Relaxed point defects in Si3N4 (P63/m)

Each is one defect in a periodic cell, named by the atoms that it adds and removes. Nearby atoms may have rearranged, and its site needn't be the most stable one. Unless it was free, the lattice is the bulk crystal's, which may come from another functional.

One interstitial Be atom (BeN48Si36, charge +2), loosely relaxed in HSE06:
85
Lattice="3.8028 -6.5867 5.8113 -7.6057 0 5.8113 -3.8028 -6.5867 -5.8113" pbc="T T T"
N -2.815 -8.786 -2.183
Si -1.44 -7.778 -2.183
N -6.201 -6.382 -2.197
N -2.439 -4.621 -2.183
Si -6.231 -5.427 -0.766
N -1.04 -10.989 -0.736
Si -3.606 -9.286 -0.722
N -5.184 -8.575 -0.734
N -9.04 -6.8 -0.726
N -1.422 -6.783 -0.749
Si -1.711 -5.082 -0.672
N -4.825 -4.409 -0.729
N -1.385 -2.012 -0.721
Si -0.253 -10.482 0.709
N -7.606 -8.774 0.738
N -2.792 -8.76 0.72
N -0.007 -8.774 0.716
Si -6.008 -8.127 0.712
Si -8.995 -7.759 0.714
Si -1.389 -7.748 0.732
N -6.174 -6.397 0.677
Si -4.025 -3.874 0.713
N -3.813 -2.179 0.724
Si -2.216 -1.519 0.731
N -2.453 -4.607 0.761
Si -6.103 -5.451 2.066
Si -9.322 -5.089 2.116
N -0.003 -4.411 2.149
Si -2.429 -12.017 2.166
Si -5.396 -11.655 2.18
N -3.809 -10.975 2.184
N -1.022 -10.996 2.171
Si -3.595 -9.26 2.18
N -5.177 -8.516 2.189
N -9.049 -6.794 2.187
N -1.42 -6.797 2.178
Si 1.387 -5.437 2.218
Si -1.593 -5.078 2.203
N -7.617 -4.476 2.241
N -4.797 -4.399 2.178
Si -7.398 -2.679 2.186
Si 0.19 -2.695 2.175
N -1.384 -1.983 2.176
N -6.234 -11.181 3.625
Si -7.826 -10.497 3.636
Si -0.241 -10.481 3.623
N -7.633 -8.767 3.631
N -2.786 -8.772 3.632
N -0.008 -8.779 3.628
Si -6.041 -8.133 3.631
Si 1.584 -8.123 3.64
Si -1.393 -7.742 3.637
N 1.42 -6.4 3.645
N -6.278 -6.318 3.636
Be -7.602 -5.318 3.642
N -2.427 -4.62 3.642
Si -3.986 -3.893 3.639
N -6.583 -2.22 3.635
N -3.807 -2.19 3.635
Si -2.21 -1.519 3.628
Si -5.191 -1.159 3.629
N -7.607 -4.469 5.033
Si -5.406 -11.661 5.061
N -3.817 -10.983 5.114
Si -3.598 -9.265 5.078
N -5.179 -8.526 5.075
N -1.44 -6.8 5.092
Si 1.375 -5.443 5.09
Si -1.594 -5.075 5.096
N -4.78 -4.405 5.103
N -0.005 -4.41 5.081
Si -7.402 -2.671 5.083
Si -6.092 -5.45 5.207
N -6.264 -11.185 6.497
N -2.79 -8.805 6.548
Si -6.013 -8.14 6.549
Si -1.4 -7.741 6.543
N 1.414 -6.387 6.535
N -2.42 -4.604 6.545
N -6.589 -2.212 6.532
N -6.16 -6.41 6.588
Si -3.989 -3.9 6.572
N -5.187 -8.611 8
N -1.438 -6.796 7.996
N -4.827 -4.407 7.998

One interstitial Be atom (BeN48Si36, charge +1, atomic moments summing to 0.5 μB), loosely relaxed in HSE06:
85
Lattice="3.8028 -6.5867 5.8113 -7.6057 0 5.8113 -3.8028 -6.5867 -5.8113" pbc="T T T"
N -2.775 -8.773 -2.188
N -6.19 -6.386 -2.183
N -2.419 -4.604 -2.185
N -0.996 -10.993 -0.727
Si -3.588 -9.263 -0.732
N -5.178 -8.574 -0.729
N -9.012 -6.794 -0.724
N -1.41 -6.796 -0.731
Si -6.221 -5.44 -0.732
Si -1.595 -5.072 -0.729
N -4.821 -4.417 -0.729
N -1.367 -1.987 -0.728
Si -0.195 -10.501 0.738
N -2.776 -8.764 0.72
N 0.008 -8.786 0.728
Si -6.016 -8.126 0.727
Si -8.982 -7.751 0.725
Si -1.375 -7.744 0.72
N -6.205 -6.399 0.717
N -2.442 -4.627 0.718
Si -4.021 -3.915 0.723
N -3.794 -2.203 0.717
Si -2.21 -1.524 0.723
N -7.615 -8.822 0.752
Si 1.246 -5.408 2.121
Si -2.411 -12.028 2.175
Si -5.363 -11.656 2.182
N -3.78 -10.978 2.164
N -1.008 -11.008 2.176
Si -3.583 -9.264 2.173
N -5.169 -8.564 2.173
N -9.02 -6.795 2.174
N -1.376 -6.786 2.179
Si -6.227 -5.44 2.164
Si -9.192 -5.072 2.175
Si -1.637 -5.068 2.176
N -7.605 -4.392 2.171
N -4.825 -4.418 2.176
N -0.053 -4.354 2.18
Si -7.36 -2.685 2.176
Si 0.193 -2.636 2.177
N -1.381 -1.952 2.178
N -6.18 -11.144 3.635
Si -0.214 -10.515 3.632
N -7.607 -8.775 3.615
N -2.783 -8.757 3.627
N -0.005 -8.79 3.621
Si 1.584 -8.175 3.643
Si -6.001 -8.108 3.621
Si -8.99 -7.735 3.626
Si -1.387 -7.746 3.628
N -6.201 -6.388 3.617
N 1.544 -6.382 3.58
N -2.441 -4.628 3.637
Si -4.025 -3.911 3.634
N -6.546 -2.236 3.636
N -3.803 -2.2 3.643
Si -2.218 -1.522 3.635
Si -5.185 -1.155 3.632
Si -7.773 -10.471 3.662
Si -5.372 -11.651 5.09
N -3.787 -10.976 5.088
Si -3.582 -9.261 5.084
N -5.167 -8.543 5.082
N -1.374 -6.796 5.076
Si -6.233 -5.439 5.059
Si 1.406 -5.416 5.094
Si -1.579 -5.075 5.076
N -7.609 -4.403 5.089
N -4.819 -4.44 5.094
N 0.018 -4.403 5.053
Si -7.38 -2.694 5.081
N -6.216 -11.193 6.536
N -2.77 -8.754 6.533
Si -6.016 -8.109 6.521
Si -1.36 -7.741 6.537
N -6.232 -6.382 6.524
N 1.428 -6.384 6.519
N -2.402 -4.634 6.537
Si -3.985 -3.955 6.526
N -6.579 -2.195 6.539
N -5.137 -8.492 7.988
N -1.359 -6.792 7.99
N -4.758 -4.606 8.023
Be -4.397 -6.302 8.729

One interstitial Be atom (BeN48Si36), relaxed in HSE06:
85
Lattice="3.8028 -6.5867 5.8113 -7.6057 0 5.8113 -3.8028 -6.5867 -5.8113" pbc="T T T"
N -2.788 -8.758 -2.182
N -6.187 -6.383 -2.183
N -2.431 -4.626 -2.183
N -1.025 -11.002 -0.742
Si -3.595 -9.26 -0.731
N -5.177 -8.558 -0.73
N -9.013 -6.785 -0.741
N -1.414 -6.795 -0.729
Si -6.22 -5.435 -0.73
Si -1.595 -5.073 -0.729
N -4.82 -4.416 -0.731
N -1.368 -1.979 -0.742
Si -0.215 -10.506 0.717
N -7.606 -8.776 0.717
N -2.785 -8.761 0.72
N -0.009 -8.789 0.715
Si -6.012 -8.106 0.722
Si -8.989 -7.736 0.716
Si -1.385 -7.743 0.723
N -6.193 -6.385 0.72
N -2.431 -4.622 0.722
Si -4.012 -3.918 0.72
N -3.794 -2.204 0.714
Si -2.204 -1.524 0.717
Si -2.419 -12.027 2.171
Si -5.375 -11.64 2.175
N -3.787 -10.972 2.17
N -1.016 -11.007 2.171
Si -3.588 -9.257 2.175
N -5.173 -8.552 2.174
N -9.024 -6.794 2.171
N -1.417 -6.793 2.175
Si -6.22 -5.44 2.174
Si 1.351 -5.423 2.173
Si -9.203 -5.069 2.171
Si -1.602 -5.069 2.177
N -7.607 -4.411 2.171
N -4.818 -4.42 2.173
N -0.018 -4.382 2.173
Si -7.388 -2.703 2.176
Si 0.213 -2.67 2.173
N -1.371 -1.966 2.171
N -6.185 -11.112 3.627
Si -7.818 -10.475 3.629
Si -0.213 -10.509 3.626
N -7.606 -8.767 3.63
N -2.788 -8.758 3.632
N -0.015 -8.793 3.629
Si -6.008 -8.11 3.63
Si 1.572 -8.128 3.628
Si -8.992 -7.737 3.627
Si -1.384 -7.74 3.63
N -6.189 -6.385 3.629
N 1.321 -6.391 3.624
N -2.435 -4.623 3.632
Si -4.02 -3.915 3.63
N -6.529 -2.267 3.628
N -3.79 -2.204 3.631
Si -2.205 -1.521 3.626
Si -5.166 -1.163 3.627
Si -5.383 -11.639 5.079
N -3.791 -10.975 5.088
Si -3.587 -9.257 5.087
N -5.172 -8.551 5.089
N -1.417 -6.793 5.087
Si -6.222 -5.442 5.084
Si 1.364 -5.432 5.078
Si -1.6 -5.068 5.085
N -7.607 -4.406 5.089
N -4.819 -4.423 5.088
N -0.009 -4.388 5.086
Si -7.386 -2.695 5.079
N -6.235 -11.21 6.526
N -2.777 -8.759 6.546
Si -6.023 -8.122 6.535
Si -1.363 -7.744 6.535
N -6.198 -6.39 6.545
N 1.419 -6.385 6.524
N -2.435 -4.616 6.545
Si -4.021 -3.901 6.535
N -6.589 -2.171 6.527
N -5.212 -8.635 7.988
N -1.31 -6.786 7.985
N -4.868 -4.348 7.989
Be -3.825 -6.581 8.774

One interstitial Be atom (BeN48Si36, charge -1, atomic moments summing to 0.4 μB), relaxed in HSE06:
85
Lattice="3.8028 -6.5867 5.8113 -7.6057 0 5.8113 -3.8028 -6.5867 -5.8113" pbc="T T T"
N -2.798 -8.746 -2.182
N -6.18 -6.383 -2.183
N -2.428 -4.63 -2.174
N -1.048 -10.999 -0.712
Si -3.592 -9.259 -0.732
N -5.177 -8.552 -0.729
N -8.982 -6.769 -0.729
N -1.406 -6.805 -0.735
Si -6.21 -5.434 -0.725
Si -1.59 -5.082 -0.731
N -4.803 -4.432 -0.728
N -1.376 -1.985 -0.746
Si -0.212 -10.511 0.714
N -7.608 -8.77 0.7
N -0.035 -8.794 0.707
N -2.802 -8.746 0.72
Si -6.016 -8.096 0.723
Si -8.985 -7.719 0.727
Si -1.395 -7.744 0.717
N -6.198 -6.373 0.728
N -2.429 -4.626 0.721
Si -4.014 -3.919 0.725
N -3.796 -2.202 0.723
Si -2.204 -1.529 0.715
N -3.762 -10.969 2.149
Si -2.404 -12.026 2.169
Si -5.354 -11.624 2.184
N -0.999 -11.016 2.177
Si -3.598 -9.25 2.172
N -5.177 -8.547 2.166
N -8.99 -6.776 2.184
N -1.427 -6.795 2.175
Si -6.249 -5.408 2.182
Si 1.351 -5.437 2.158
Si -1.602 -5.07 2.178
Si -9.169 -5.025 2.178
N -4.808 -4.431 2.175
N -0.019 -4.387 2.173
N -7.591 -4.323 2.185
Si 0.219 -2.675 2.178
N -1.371 -1.972 2.171
N -6.065 -11.004 3.636
Si -7.792 -10.669 3.611
Si -0.205 -10.514 3.631
N -7.62 -8.858 3.62
N -2.803 -8.749 3.626
Si -6.043 -8.156 3.627
Si 1.55 -8.138 3.621
Si -8.961 -7.772 3.623
Si -1.398 -7.737 3.635
N -6.221 -6.403 3.621
N 1.312 -6.399 3.617
N -2.431 -4.619 3.633
Si -4.021 -3.917 3.626
N -3.784 -2.204 3.63
Si -2.201 -1.521 3.626
Si -5.152 -1.153 3.649
N -0.041 -8.795 3.655
N -6.506 -2.248 3.675
Si -5.356 -11.624 5.084
N -3.766 -10.97 5.097
Si -3.59 -9.254 5.088
N -5.177 -8.547 5.093
N -1.415 -6.784 5.089
Si -6.227 -5.458 5.077
Si 1.367 -5.44 5.076
Si -1.6 -5.061 5.09
N -7.603 -4.406 5.102
N -4.814 -4.44 5.077
N -0.009 -4.389 5.083
Si -7.383 -2.691 5.089
N -6.23 -11.217 6.523
N -2.753 -8.77 6.515
Si -6.051 -8.138 6.531
Si -1.369 -7.738 6.54
N -6.228 -6.407 6.534
N 1.412 -6.393 6.527
Si -4.029 -3.897 6.526
N -6.596 -2.148 6.537
N -2.429 -4.604 6.551
N -4.911 -4.33 7.937
Si -3.616 -9.105 8
N -5.339 -8.754 7.981
N -1.321 -6.778 8
Be -3.791 -6.594 8.704

One interstitial Be atom (BeN48Si36, charge -2), loosely relaxed in HSE06:
85
Lattice="3.8028 -6.5867 5.8113 -7.6057 0 5.8113 -3.8028 -6.5867 -5.8113" pbc="T T T"
N -2.806 -8.748 -2.177
N -6.173 -6.38 -2.181
N -2.424 -4.621 -2.171
N -1.373 -1.978 -0.763
N -1.042 -11.056 -0.705
Si -3.591 -9.26 -0.733
N -5.176 -8.555 -0.727
N -8.966 -6.756 -0.714
N -1.424 -6.807 -0.741
Si -6.195 -5.435 -0.712
Si -1.587 -5.087 -0.736
N -4.792 -4.433 -0.731
Si -0.206 -10.526 0.693
N -7.612 -8.762 0.684
N -0.073 -8.808 0.698
N -2.813 -8.745 0.724
Si -6.018 -8.09 0.729
Si -8.99 -7.708 0.746
Si -1.411 -7.743 0.705
N -6.183 -6.37 0.734
N -2.43 -4.622 0.72
Si -4.015 -3.918 0.726
N -3.79 -2.199 0.719
Si -2.196 -1.537 0.71
N -3.738 -10.967 2.141
Si 1.321 -5.435 2.128
Si -2.389 -12.028 2.168
Si -5.327 -11.611 2.203
N -0.983 -11.03 2.172
Si -3.607 -9.243 2.177
N -5.182 -8.556 2.164
N -9.012 -6.769 2.192
N -1.433 -6.797 2.173
Si -6.281 -5.372 2.19
Si -1.617 -5.072 2.178
Si -9.126 -4.993 2.181
N -4.8 -4.429 2.171
N -0.04 -4.388 2.18
N -7.586 -4.298 2.196
Si 0.229 -2.676 2.181
N -1.363 -1.97 2.168
Si -7.751 -11.092 3.577
Si -0.196 -10.521 3.627
N -7.625 -8.877 3.608
N -2.818 -8.734 3.631
Si -6.084 -8.183 3.624
Si 1.524 -8.151 3.602
Si -8.931 -7.805 3.614
Si -1.414 -7.735 3.636
N -6.199 -6.407 3.612
N 1.347 -6.401 3.6
N -2.44 -4.621 3.636
Si -4.031 -3.915 3.624
N -3.763 -2.202 3.624
Si -2.187 -1.519 3.626
N -5.985 -10.971 3.658
N -0.064 -8.797 3.663
N -6.457 -2.252 3.721
Si -5.124 -1.156 3.677
Si -5.312 -11.606 5.102
N -3.729 -10.958 5.105
Si -3.596 -9.24 5.108
N -5.187 -8.552 5.097
N -1.39 -6.77 5.083
Si -6.223 -5.469 5.058
Si 1.356 -5.45 5.08
Si -1.608 -5.053 5.095
N -7.6 -4.415 5.12
N -4.809 -4.443 5.077
N -0.014 -4.391 5.085
Si -7.371 -2.705 5.084
N -6.22 -11.212 6.519
N -2.757 -8.716 6.506
Si -6.096 -8.158 6.514
Si -1.357 -7.728 6.535
N -6.246 -6.421 6.519
N 1.388 -6.407 6.533
Si -4.038 -3.885 6.532
N -6.601 -2.147 6.539
N -2.431 -4.612 6.568
N -4.953 -4.336 7.895
N -5.424 -8.792 7.959
Si -3.657 -8.681 8.034
N -1.354 -6.776 8.017
Be -3.791 -6.592 8.702

One interstitial Be atom (BeN48Si36, charge -3, atomic moments summing to 0.4 μB), loosely relaxed in HSE06:
85
Lattice="3.8028 -6.5867 5.8113 -7.6057 0 5.8113 -3.8028 -6.5867 -5.8113" pbc="T T T"
N -2.807 -8.715 -2.193
N -6.169 -6.337 -2.17
N -2.433 -4.599 -2.209
Si -5.945 -8.062 -2.14
N -1.006 -11.195 -0.76
Si -3.574 -9.24 -0.743
N -5.149 -8.51 -0.69
N -8.879 -6.763 -0.727
N -1.473 -6.716 -0.747
Si -6.207 -5.378 -0.721
Si -1.585 -4.985 -0.742
N -4.799 -4.385 -0.747
N -1.648 -2.229 -0.518
Si -0.221 -10.524 0.611
N -0.106 -8.801 0.603
N -7.606 -8.776 0.729
N -2.793 -8.732 0.712
Si -6.023 -8.07 0.748
Si -8.988 -7.722 0.726
Si -1.408 -7.698 0.671
N -6.195 -6.33 0.731
N -2.458 -4.627 0.741
Si -4.022 -3.897 0.727
N -3.914 -2.191 0.817
Si -2.327 -1.546 0.825
N -0.98 -11 2.131
N -9.053 -6.73 2.145
Si 1.315 -5.478 2.137
Si -9.198 -5.009 2.143
Si -2.389 -11.992 2.168
Si -5.313 -11.602 2.179
N -3.742 -10.918 2.175
Si -3.576 -9.196 2.18
N -5.148 -8.496 2.162
N -1.404 -6.781 2.159
Si -6.238 -5.353 2.187
Si -1.599 -5.06 2.171
N -4.805 -4.381 2.189
N -0.014 -4.366 2.156
N -7.611 -4.304 2.172
Si 0.22 -2.641 2.156
N -1.371 -1.94 2.223
N -6.12 -11.163 3.618
Si -0.188 -10.451 3.592
N 0.052 -8.766 3.609
N -2.754 -8.708 3.628
N -7.607 -8.635 3.571
Si 1.817 -8.172 3.626
Si -6.092 -8.057 3.578
Si -8.948 -7.72 3.607
Si -1.299 -7.732 3.62
N 1.281 -6.417 3.613
N -6.143 -6.285 3.613
N -2.427 -4.621 3.635
N -6.377 -2.143 3.57
Si -5.02 -1.111 3.616
Si -4.003 -3.885 3.654
N -3.694 -2.182 3.658
N -5.191 -8.499 4.992
N -7.603 -4.286 5.038
Si -7.54 -2.492 5.018
Si -5.323 -11.62 5.065
N -3.76 -10.905 5.085
Si -3.615 -9.171 5.072
N -1.399 -6.775 5.085
Si 1.322 -5.486 5.082
Si -6.242 -5.356 5.057
Si -1.591 -5.056 5.088
N -4.791 -4.387 5.118
N -0.004 -4.372 5.087
Si -6.136 -8.12 6.386
N -6.223 -11.195 6.474
N -2.872 -8.649 6.541
N -6.319 -6.385 6.463
N -6.606 -2.13 6.51
Si -1.436 -7.711 6.555
N 1.337 -6.403 6.568
N -2.393 -4.592 6.551
Si -4.007 -3.915 6.614
N -5.396 -8.715 7.762
Si -3.723 -9.124 8.022
N -1.302 -6.735 7.978
N -4.798 -4.607 7.974
Si -3.944 -5.253 9.423
Be -3.718 -7.37 9.498

One interstitial Be atom (BeN48Si36, charge -4), loosely relaxed in HSE06:
85
Lattice="3.8028 -6.5867 5.8113 -7.6057 0 5.8113 -3.8028 -6.5867 -5.8113" pbc="T T T"
N -2.806 -8.705 -2.185
Si -5.923 -8.059 -2.152
N -6.151 -6.334 -2.175
N -2.441 -4.601 -2.211
N -1.011 -11.192 -0.777
Si -3.568 -9.242 -0.74
N -5.138 -8.503 -0.69
N -8.835 -6.771 -0.726
N -1.478 -6.688 -0.744
Si -6.214 -5.377 -0.721
Si -1.572 -4.937 -0.739
N -4.801 -4.388 -0.747
N -1.698 -2.297 -0.546
Si -0.227 -10.527 0.594
N -0.14 -8.8 0.574
N -7.594 -8.777 0.734
N -2.805 -8.724 0.719
Si -6.02 -8.059 0.746
Si -8.975 -7.718 0.733
Si -1.423 -7.684 0.665
N -6.196 -6.318 0.737
Si -4.022 -3.901 0.729
N -2.458 -4.63 0.753
N -3.925 -2.196 0.824
Si -2.33 -1.566 0.798
N -0.984 -10.999 2.122
N -9.043 -6.705 2.143
Si 1.327 -5.484 2.135
Si -9.189 -4.973 2.137
Si -2.389 -11.998 2.157
Si -5.31 -11.615 2.182
N -3.741 -10.917 2.173
Si -3.585 -9.193 2.185
N -5.153 -8.486 2.166
N -1.414 -6.782 2.164
Si -6.255 -5.321 2.193
Si -1.6 -5.059 2.18
N -4.792 -4.398 2.189
N -0.009 -4.376 2.174
N -7.613 -4.261 2.173
Si 0.235 -2.65 2.16
N -1.36 -1.945 2.204
N -6.124 -11.187 3.616
Si -0.193 -10.453 3.589
N 0.023 -8.768 3.605
N -2.774 -8.703 3.634
N -7.614 -8.613 3.562
Si 1.809 -8.2 3.601
Si -6.1 -8.037 3.58
Si -8.951 -7.691 3.607
Si -1.317 -7.734 3.626
N 1.305 -6.434 3.607
N -6.153 -6.266 3.617
N -2.428 -4.619 3.643
N -6.272 -2.236 3.558
Si -5.009 -1.136 3.617
Si -4.012 -3.873 3.658
N -3.659 -2.182 3.658
N -5.211 -8.499 4.995
Si -7.53 -2.388 5.024
Si -5.326 -11.641 5.062
N -3.767 -10.903 5.079
Si -3.632 -9.166 5.085
N -1.397 -6.775 5.089
Si 1.334 -5.497 5.075
Si -6.251 -5.332 5.063
Si -1.59 -5.057 5.091
N -4.774 -4.4 5.128
N 0.002 -4.378 5.088
N -7.594 -4.247 5.052
Si -6.165 -8.131 6.39
N -6.236 -11.212 6.459
N -2.893 -8.626 6.536
N -6.325 -6.387 6.462
N -6.573 -2.144 6.545
Si -1.446 -7.716 6.566
N 1.347 -6.416 6.558
N -2.387 -4.593 6.557
Si -4.006 -3.917 6.625
N -5.482 -8.803 7.747
N -1.267 -6.737 7.979
N -4.792 -4.613 7.982
Si -3.75 -9.019 8.061
Si -3.936 -5.327 9.423
Be -3.69 -7.414 9.495
